Relaxed point defects in Ti8CN2 (C2/m)

Each is one defect in a periodic cell, named by the atoms that it adds and removes. Nearby atoms may have rearranged, and its site needn't be the most stable one. Unless it was free, the lattice is the bulk crystal's, which may come from another functional.

One Ti vacancy (C6N12Ti47), relaxed in r2SCAN:
65
Lattice="9.4513 0 0.0107 -4.6072 -3.5154 -9.0365 0.1185 7.0308 -9.0312" pbc="T T T"
C -4.446 3.522 -17.965
Ti -0.768 3.508 -16.89
N 1.25 3.516 -16.925
Ti 3.244 3.52 -16.892
Ti 3.915 2.042 -14.665
Ti 1.264 3.515 -14.664
Ti -0.878 1.542 -14.623
N -0.871 3.519 -14.641
C 5.009 3.515 -13.675
C 0.157 0.034 -13.554
Ti 5.985 2.047 -12.63
Ti 5.983 4.987 -12.637
Ti 1.174 1.476 -12.453
N -3.53 -0.014 -12.419
Ti -1.522 -0.01 -12.366
Ti 3.878 -0.001 -12.43
Ti -0.78 3.523 -12.42
N 1.268 3.522 -12.407
Ti 3.284 3.518 -12.41
Ti 1.178 5.565 -12.429
Ti 6.533 3.547 -10.301
Ti 1.819 -0.023 -10.203
N 3.829 -0.01 -10.159
Ti 5.894 -0.001 -10.161
N -0.903 3.534 -10.161
Ti 3.899 -2.058 -10.095
Ti -0.873 -1.466 -10.114
Ti -0.878 1.477 -10.115
Ti 3.852 2.047 -10.129
Ti 1.18 3.534 -10.15
Ti 3.867 4.98 -10.139
Ti -0.819 5.578 -10.1
C 4.865 3.517 -9.063
C 0.122 0.001 -9.029
Ti 1.105 1.483 -7.952
Ti 5.839 2.039 -7.974
Ti 1.09 -1.464 -7.918
Ti -1.581 -0.017 -7.852
Ti 3.804 -0.002 -7.883
N 5.862 -0.015 -7.884
Ti -0.918 3.528 -7.898
N 1.147 3.536 -7.887
Ti 3.159 3.545 -7.867
Ti 5.827 4.981 -7.945
Ti 5.828 -2.049 -7.72
Ti 1.096 5.57 -7.731
Ti 1.726 0.013 -5.683
Ti 6.45 3.508 -5.703
Ti 3.797 -2.04 -5.632
Ti -0.992 -1.535 -5.586
N 3.731 0.027 -5.636
Ti 5.8 0.117 -5.621
Ti -0.94 1.447 -5.603
Ti 3.785 2.074 -5.607
Ti 1.075 3.404 -5.633
N 8.455 3.493 -5.633
C 0.039 -0.027 -4.505
Ti 3.753 0.001 -3.395
N 5.799 0.014 -3.374
Ti 1.031 1.45 -3.384
Ti 5.75 2.063 -3.413
Ti 7.812 0.01 -3.308
Ti 1.712 -0.006 -1.073
N 3.716 -0.003 -1.113
Ti 5.779 -0.009 -1.143
